Relaxed crystal structures

Cr2CCl2 (P-3m1), relaxed in HSE06+D3:
{"group": "P-3m1", "cell": {"a": 3.173, "c": 8.262}, "sites": [["C", "1a", 0, 0, 0], ["Cr", "2d", "1/3", "2/3", 0.1248], ["Cl", "2d", "2/3", "1/3", 0.3145]]}

Cr2CClF (P2/m), relaxed in r2SCAN+rVV10:
{"group": "P2/m", "cell": {"a": 5.317, "b": 3.113, "c": 7.792, "beta": 96.35}, "sites": [["C", "1a", 0, 0, 0], ["C", "1e", 0.5, 0.5, 0], ["Cr", "2m", 0.352, 0, 0.1343], ["Cr", "2n", 0.8597, 0.5, 0.1346], ["Cl", "2m", 0.7266, 0, 0.3469], ["F", "2n", 0.2132, 0.5, 0.2789]]}

Cr4CN2Cl2 (P-3m1), relaxed in r2SCAN+rVV10:
{"group": "P-3m1", "cell": {"a": 3.083, "c": 13.093}, "sites": [["C", "1a", 0, 0, 0], ["Cr", "2d", "1/3", "2/3", 0.0821], ["N", "2d", "2/3", "1/3", 0.1837], ["Cr", "2c", 0, 0, 0.2542], ["Cl", "2d", "1/3", "2/3", 0.3794]]}

Cr4C2SCl2 (P63/mmc), relaxed in r2SCAN+rVV10:
{"group": "P6_3/mmc", "cell": {"a": 3.181, "c": 27.138}, "sites": [["S", "2d", "2/3", "1/3", 0.25], ["Cr", "4f", "1/3", "2/3", 0.1902], ["C", "4e", 0, 0, 0.1532], ["Cr", "4f", "2/3", "1/3", 0.1162], ["Cl", "4f", "1/3", "2/3", 0.0573]]}

CsCrCl3 (C2/c), relaxed in r2SCAN+rVV10:
{"group": "C2/c", "cell": {"a": 7.252, "b": 12.267, "c": 6.106, "beta": 87.13}, "sites": [["Cr", "4a", 0, 0, 0], ["Cs", "4e", 0, 0.6637, 0.25], ["Cl", "4e", 0, 0.1532, 0.25], ["Cl", "8f", 0.2429, 0.9159, 0.282]]}

CrMoCCl2 (P2/m), relaxed in r2SCAN+rVV10:
{"group": "P2/m", "cell": {"a": 5.647, "b": 3.316, "c": 8.387, "beta": 89.81}, "sites": [["C", "1a", 0, 0, 0], ["C", "1e", 0.5, 0.5, 0], ["Cr", "2m", 0.334, 0, 0.1248], ["Mo", "2n", 0.8345, 0.5, 0.1092], ["Cl", "2m", 0.6689, 0, 0.3165], ["Cl", "2n", 0.172, 0.5, 0.3162]]}

Cr2CCl2 (R-3m), relaxed in r2SCAN+rVV10:
{"group": "R-3m", "cell": {"a": 3.191, "c": 24.991}, "sites": [["C", "3a", 0, 0, 0], ["Cr", "6c", 0, 0, 0.3736], ["Cl", "6c", 0, 0, 0.7707]]}

Cr2CCl2 (P63/mmc), relaxed in r2SCAN+rVV10:
{"group": "P6_3/mmc", "cell": {"a": 3.157, "c": 17.188}, "sites": [["C", "2b", 0, 0, 0.25], ["Cr", "4f", "1/3", "2/3", 0.1827], ["Cl", "4f", "2/3", "1/3", 0.0911]]}
